Relaxed structures: BaFeS2O8

A uniaxial stress strained BaFeS2O8 along [0001]. Positive strain is tensile. Indices refer to the conventional cell of the ordered crystal (P-3m1). The atoms and the rest of the lattice relaxed, so that the only stress is the imposed one.

BaFeS2O8 (P-3m1), spin-polarized, unstable to distortion according to a learned potential, relaxed in HSE06:
{"group": "P-3m1", "cell": {"a": 5.218, "c": 7.443}, "sites": [["Ba", "1a", 0, 0, 0], ["Fe", "1b", 0, 0, 0.5], ["O", "2d", "1/3", "2/3", 0.0581], ["O", "6i", 0.1789, 0.3578, 0.3179], ["S", "2d", "1/3", "2/3", 0.256]]}

BaFeS2O8 (P-3m1), spin-polarized, unstable to distortion according to a learned potential, relaxed in PBEsol:
{"group": "P-3m1", "cell": {"a": 5.187, "c": 7.326}, "sites": [["Ba", "1a", 0, 0, 0], ["Fe", "1b", 0, 0, 0.5], ["O", "2d", "1/3", "2/3", 0.051], ["O", "6i", 0.1762, 0.3524, 0.3173], ["S", "2d", "1/3", "2/3", 0.254]]}

BaFeS2O8 (P-3m1), spin-polarized, unstable to distortion according to a learned potential, relaxed in r2SCAN:
{"group": "P-3m1", "cell": {"a": 5.219, "c": 7.348}, "sites": [["Ba", "1a", 0, 0, 0], ["Fe", "1b", 0, 0, 0.5], ["O", "2d", "1/3", "2/3", 0.0538], ["O", "6i", 0.1782, 0.3565, 0.3184], ["S", "2d", "1/3", "2/3", 0.2552]]}

BaFeS2O8 (P-3m1), -1.5% uniaxial strain along [0001], spin-polarized, relaxed in HSE06:
{"group": "P-3m1", "cell": {"a": 5.237, "c": 7.332}, "sites": [["Ba", "1a", 0, 0, 0], ["Fe", "1b", 0, 0, 0.5], ["O", "2d", "1/3", "2/3", 0.0539], ["O", "6i", 0.1795, 0.359, 0.3177], ["S", "2d", "1/3", "2/3", 0.2546]]}

BaFeS2O8 (P-3m1), -1.5% uniaxial strain along [0001], spin-polarized, relaxed in PBEsol:
{"group": "P-3m1", "cell": {"a": 5.207, "c": 7.216}, "sites": [["Ba", "1a", 0, 0, 0], ["Fe", "1b", 0, 0, 0.5], ["O", "2d", "1/3", "2/3", 0.0469], ["O", "6i", 0.1769, 0.3537, 0.3173], ["S", "2d", "1/3", "2/3", 0.2527]]}

BaFeS2O8 (P-3m1), -1.5% uniaxial strain along [0001], spin-polarized, relaxed in r2SCAN:
{"group": "P-3m1", "cell": {"a": 5.239, "c": 7.239}, "sites": [["Ba", "1a", 0, 0, 0], ["Fe", "1b", 0, 0, 0.5], ["O", "2d", "1/3", "2/3", 0.0498], ["O", "6i", 0.1789, 0.3578, 0.3185], ["S", "2d", "1/3", "2/3", 0.254]]}

BaFeS2O8 (P-3m1), -0.75% uniaxial strain along [0001], spin-polarized, relaxed in HSE06:
{"group": "P-3m1", "cell": {"a": 5.228, "c": 7.387}, "sites": [["Ba", "1a", 0, 0, 0], ["Fe", "1b", 0, 0, 0.5], ["O", "2d", "1/3", "2/3", 0.056], ["O", "6i", 0.1792, 0.3584, 0.3178], ["S", "2d", "1/3", "2/3", 0.2553]]}

BaFeS2O8 (P-3m1), -0.75% uniaxial strain along [0001], spin-polarized, relaxed in PBEsol:
{"group": "P-3m1", "cell": {"a": 5.197, "c": 7.271}, "sites": [["Ba", "1a", 0, 0, 0], ["Fe", "1b", 0, 0, 0.5], ["O", "2d", "1/3", "2/3", 0.049], ["O", "6i", 0.1765, 0.353, 0.3174], ["S", "2d", "1/3", "2/3", 0.2534]]}

BaFeS2O8 (P-3m1), -0.75% uniaxial strain along [0001], spin-polarized, relaxed in r2SCAN:
{"group": "P-3m1", "cell": {"a": 5.229, "c": 7.294}, "sites": [["Ba", "1a", 0, 0, 0], ["Fe", "1b", 0, 0, 0.5], ["O", "2d", "1/3", "2/3", 0.0518], ["O", "6i", 0.1786, 0.3571, 0.3184], ["S", "2d", "1/3", "2/3", 0.2546]]}

BaFeS2O8 (P-3m1), +0.75% uniaxial strain along [0001], spin-polarized, relaxed in HSE06:
{"group": "P-3m1", "cell": {"a": 5.21, "c": 7.499}, "sites": [["Ba", "1a", 0, 0, 0], ["Fe", "1b", 0, 0, 0.5], ["O", "2d", "1/3", "2/3", 0.0602], ["O", "6i", 0.1786, 0.3572, 0.318], ["S", "2d", "1/3", "2/3", 0.2567]]}

BaFeS2O8 (P-3m1), +0.75% uniaxial strain along [0001], spin-polarized, relaxed in PBEsol:
{"group": "P-3m1", "cell": {"a": 5.177, "c": 7.381}, "sites": [["Ba", "1a", 0, 0, 0], ["Fe", "1b", 0, 0, 0.5], ["O", "2d", "1/3", "2/3", 0.0531], ["O", "6i", 0.1759, 0.3517, 0.3174], ["S", "2d", "1/3", "2/3", 0.2547]]}

BaFeS2O8 (P-3m1), +0.75% uniaxial strain along [0001], spin-polarized, relaxed in r2SCAN:
{"group": "P-3m1", "cell": {"a": 5.21, "c": 7.404}, "sites": [["Ba", "1a", 0, 0, 0], ["Fe", "1b", 0, 0, 0.5], ["O", "2d", "1/3", "2/3", 0.0559], ["O", "6i", 0.1779, 0.3559, 0.3184], ["S", "2d", "1/3", "2/3", 0.2559]]}

BaFeS2O8 (P-3m1), +1.5% uniaxial strain along [0001], spin-polarized, relaxed in HSE06:
{"group": "P-3m1", "cell": {"a": 5.201, "c": 7.555}, "sites": [["Ba", "1a", 0, 0, 0], ["Fe", "1b", 0, 0, 0.5], ["O", "2d", "1/3", "2/3", 0.0623], ["O", "6i", 0.1783, 0.3566, 0.3182], ["S", "2d", "1/3", "2/3", 0.2575]]}

BaFeS2O8 (P-3m1), +1.5% uniaxial strain along [0001], spin-polarized, relaxed in PBEsol:
{"group": "P-3m1", "cell": {"a": 5.168, "c": 7.436}, "sites": [["Ba", "1a", 0, 0, 0], ["Fe", "1b", 0, 0, 0.5], ["O", "2d", "1/3", "2/3", 0.0552], ["O", "6i", 0.1756, 0.3511, 0.3175], ["S", "2d", "1/3", "2/3", 0.2554]]}

BaFeS2O8 (P-3m1), +1.5% uniaxial strain along [0001], spin-polarized, relaxed in r2SCAN:
{"group": "P-3m1", "cell": {"a": 5.201, "c": 7.459}, "sites": [["Ba", "1a", 0, 0, 0], ["Fe", "1b", 0, 0, 0.5], ["O", "2d", "1/3", "2/3", 0.058], ["O", "6i", 0.1776, 0.3553, 0.3185], ["S", "2d", "1/3", "2/3", 0.2565]]}

BaFeS2O8 (P-3m1), +1.5% uniaxial strain along [0001], other dimensions held, spin-polarized, relaxed in HSE06:
{"group": "P-3m1", "cell": {"a": 5.218, "c": 7.555}, "sites": [["Ba", "1a", 0, 0, 0], ["Fe", "1b", 0, 0, 0.5], ["O", "2d", "1/3", "2/3", 0.0627], ["O", "6i", 0.1787, 0.3574, 0.3186], ["S", "2d", "1/3", "2/3", 0.2579]]}

BaFeS2O8 (P-3m1), +1.5% uniaxial strain along [0001], other dimensions held, spin-polarized, relaxed in PBEsol:
{"group": "P-3m1", "cell": {"a": 5.187, "c": 7.436}, "sites": [["Ba", "1a", 0, 0, 0], ["Fe", "1b", 0, 0, 0.5], ["O", "2d", "1/3", "2/3", 0.0557], ["O", "6i", 0.176, 0.352, 0.3179], ["S", "2d", "1/3", "2/3", 0.2559]]}

BaFeS2O8 (P-3m1), +1.5% uniaxial strain along [0001], other dimensions held, spin-polarized, relaxed in r2SCAN:
{"group": "P-3m1", "cell": {"a": 5.219, "c": 7.459}, "sites": [["Ba", "1a", 0, 0, 0], ["Fe", "1b", 0, 0, 0.5], ["O", "2d", "1/3", "2/3", 0.0585], ["O", "6i", 0.1781, 0.3561, 0.319], ["S", "2d", "1/3", "2/3", 0.2571]]}
